Relaxed crystal structures

CsCoO2 (C2/c), relaxed in r2SCAN+U:
{"group": "C2/c", "cell": {"a": 6.097, "b": 12.226, "c": 8.293, "beta": 92.09}, "sites": [["Cs", "8f", 0.7449, 0.4135, 0.9273], ["Co", "8f", 0.2511, 0.2982, 0.1474], ["O", "4e", 0, 0.3225, 0.25], ["O", "4e", 0.5, 0.3458, 0.25], ["O", "8f", 0.2441, 0.349, 0.9303]]}

Cs8Co5O14 (P321), relaxed in r2SCAN+U:
{"group": "P321", "cell": {"a": 10.258, "c": 7.866}, "sites": [["Cs", "1a", 0, 0, 0], ["Cs", "1b", 0, 0, 0.5], ["Cs", "6g", 0.3898, 0.3649, 0.7504], ["Co", "2d", "1/3", "2/3", 0.4668], ["Co", "3f", 0.3293, 0, 0.5], ["O", "2d", "1/3", "2/3", 0.2465], ["O", "6g", 0.519, 0.1564, 0.4556], ["O", "6g", 0.2563, 0.0356, 0.6836]]}

RbCoO2 (Pbca), relaxed in r2SCAN+U:
{"group": "Pbca", "cell": {"a": 5.706, "b": 11.241, "c": 16.365}, "sites": [["Rb", "8c", 0.751, 0.0129, 0.0616], ["Rb", "8c", 0.8151, 0.2567, 0.1852], ["Co", "8c", 0.2405, -0.001, 0.1857], ["Co", "8c", 0.2996, 0.2556, 0.0654], ["O", "8c", 0.5573, 0.2928, 0.0082], ["O", "8c", 0.1682, 0.4022, 0.1039], ["O", "8c", 0.4463, 0.982, 0.2769], ["O", "8c", 0.3126, 0.1574, 0.1519]]}
